Relaxed structures: P-6m2 WC(10-10) on Pnma SnSe(100)

7 cells of WC(10-10) on 3 of SnSe(100), with [1-216] along [011]; the film is strained by +3.6% and −4.8% in the plane and +0.2% along its normal. The learned potential PET-MAD placed the film on the substrate, for up to three pairs of terminations. DFT then relaxed up to 6 Å on each side of the interface, with the rest of the substrate held and the rest of the film rigid, and the same atoms of each slab alone.

The interface (35 C, 24 Se, 24 Sn and 35 W atoms), relaxed in r2SCAN+rVV10:
118
Lattice="4.1122 4.6081 0 -8.2244 4.6081 0 0 0 48" pbc="T T F"
Sn -5.156 4.126 7.144
Sn -1.044 4.126 7.144
Sn 3.068 4.126 7.144
Se -3.1 2.27 7.449
Se 1.012 2.27 7.449
Se -3.1 6.878 7.449
Se -5.158 4.575 9.847
Se -1.045 4.575 9.847
Se 3.067 4.575 9.847
Sn -3.103 1.81 10.149
Sn 1.01 1.81 10.149
Sn -3.103 6.418 10.149
Sn -1.028 2.869 12.908
Sn -5.14 7.477 12.908
Sn -1.028 7.477 12.908
Se -7.196 4.697 13.244
Se -3.084 4.697 13.244
Se 1.028 4.697 13.244
Se -1.028 2.393 15.633
Se -5.14 7.001 15.633
Se -1.028 7.001 15.633
Sn -7.196 5.173 15.969
Sn -3.084 5.173 15.969
Sn 1.028 5.173 15.969
Sn -5.14 4.043 18.651
Sn -1.028 4.043 18.651
Sn 3.084 4.043 18.651
Se -3.084 2.216 18.987
Se 1.028 2.216 18.987
Se -3.084 6.824 18.987
Se -5.14 4.519 21.376
Se -1.028 4.52 21.376
Se 3.084 4.519 21.376
Sn -3.084 1.739 21.712
Sn 1.028 1.739 21.712
Sn -3.084 6.347 21.712
Sn -5.095 7.479 24.33
Sn -1.098 7.434 24.435
Sn -0.97 2.798 24.523
Se -7.191 4.663 24.702
Se 1.062 4.67 24.742
Se -3.123 4.55 25.03
Se -5.126 7.111 27.1
Se -0.966 2.491 27.218
Se -1.063 6.98 27.187
Sn 1.062 5.152 27.505
Sn -3.19 5.36 27.649
Sn -7.103 5.268 27.695
C -3.542 5.036 29.874
C -6.534 5.695 29.944
C -1.224 1.743 30.106
C -4.145 2.44 30.137
C 2.324 3.698 30.137
C -0.611 4.38 30.062
C -2.973 7.663 30.121
W 0.545 2.729 30.74
W -2.362 3.379 30.72
W -5.339 4.045 30.709
W 1.134 5.362 30.738
W -1.777 6.029 30.741
W -4.741 6.692 30.713
W -0.056 0.092 30.756
C 0.257 1.416 32.439
C -2.683 2.075 32.44
C 0.848 4.043 32.442
C -2.096 4.707 32.423
C -5.027 5.363 32.407
C -1.509 7.341 32.442
C -4.441 7.992 32.446
W 2.023 2.398 33.261
W -0.921 3.061 33.265
W -3.859 3.721 33.256
W -6.787 4.376 33.262
W 2.608 5.034 33.266
W -0.333 5.693 33.264
W -3.269 6.35 33.258
C -1.21 1.742 34.949
C -4.148 2.4 34.949
C 2.314 3.716 34.949
C -0.623 4.375 34.949
C -3.56 5.033 34.949
C -6.497 5.691 34.949
C -2.973 7.666 34.949
W -0.038 0.099 35.779
W 0.55 2.732 35.779
W -2.388 3.39 35.779
W -5.325 4.048 35.779
W 1.137 5.365 35.779
W -1.8 6.023 35.779
W -4.737 6.681 35.779
C 0.254 1.414 37.468
C -2.683 2.072 37.468
C 0.842 4.047 37.468
C -2.096 4.705 37.468
C -5.033 5.364 37.468
C -1.508 7.339 37.468
C -4.445 7.997 37.468
W 2.017 2.404 38.314
W -0.921 3.063 38.314
W -3.858 3.721 38.314
W -6.795 4.379 38.314
W 2.604 5.038 38.314
W -0.333 5.696 38.314
W -3.27 6.354 38.314
C -1.222 1.744 40.027
C -4.159 2.403 40.027
C 2.303 3.719 40.027
C -0.634 4.378 40.027
C -3.571 5.036 40.027
C -6.509 5.694 40.027
C -2.984 7.669 40.027
W -0.046 0.101 40.755
W 0.542 2.734 40.755
W -2.396 3.392 40.755
W -5.333 4.051 40.755
W 1.129 5.367 40.755
W -1.808 6.025 40.755
W -4.746 6.684 40.755

The strained slab of P-6m2 WC(10-10) alone (35 C and 35 W atoms), relaxed in r2SCAN+rVV10:
70
Lattice="4.1122 4.6081 0 -8.2244 4.6081 0 0 0 24" pbc="T T F"
C -1.197 1.702 6.638
C -4.135 2.36 6.638
C 2.328 3.677 6.638
C -0.61 4.335 6.638
C -3.547 4.993 6.638
C -6.484 5.652 6.638
C -2.96 7.626 6.638
W -0.023 0.056 7.267
W 0.565 2.689 7.267
W -2.372 3.348 7.267
W -5.31 4.006 7.267
W 1.152 5.322 7.267
W -1.785 5.981 7.267
W -4.722 6.639 7.267
C 0.272 1.372 8.985
C -2.666 2.031 8.985
C 0.859 4.006 8.985
C -2.078 4.664 8.985
C -5.016 5.322 8.985
C -1.491 7.297 8.985
C -4.428 7.955 8.985
W 2.034 2.36 9.81
W -0.903 3.018 9.81
W -3.841 3.677 9.81
W -6.778 4.335 9.81
W 2.622 4.993 9.81
W -0.316 5.652 9.81
W -3.253 6.31 9.81
C -1.196 1.701 11.497
C -4.133 2.359 11.497
C 2.329 3.676 11.497
C -0.608 4.334 11.497
C -3.546 4.992 11.497
C -6.483 5.651 11.497
C -2.958 7.625 11.497
W -0.023 0.058 12.327
W 0.564 2.691 12.327
W -2.373 3.349 12.327
W -5.31 4.008 12.327
W 1.152 5.324 12.327
W -1.786 5.982 12.327
W -4.723 6.641 12.327
C 0.269 1.373 14.016
C -2.668 2.031 14.016
C 0.856 4.006 14.016
C -2.081 4.665 14.016
C -5.018 5.323 14.016
C -1.494 7.298 14.016
C -4.431 7.956 14.016
W 2.031 2.364 14.862
W -0.906 3.022 14.862
W -3.843 3.68 14.862
W -6.781 4.339 14.862
W 2.619 4.997 14.862
W -0.319 5.655 14.862
W -3.256 6.314 14.862
C -1.207 1.704 16.575
C -4.144 2.362 16.575
C 2.318 3.679 16.575
C -0.619 4.337 16.575
C -3.557 4.995 16.575
C -6.494 5.653 16.575
C -2.969 7.628 16.575
W -0.031 0.06 17.303
W 0.556 2.693 17.303
W -2.381 3.351 17.303
W -5.319 4.01 17.303
W 1.144 5.326 17.303
W -1.794 5.985 17.303
W -4.731 6.643 17.303
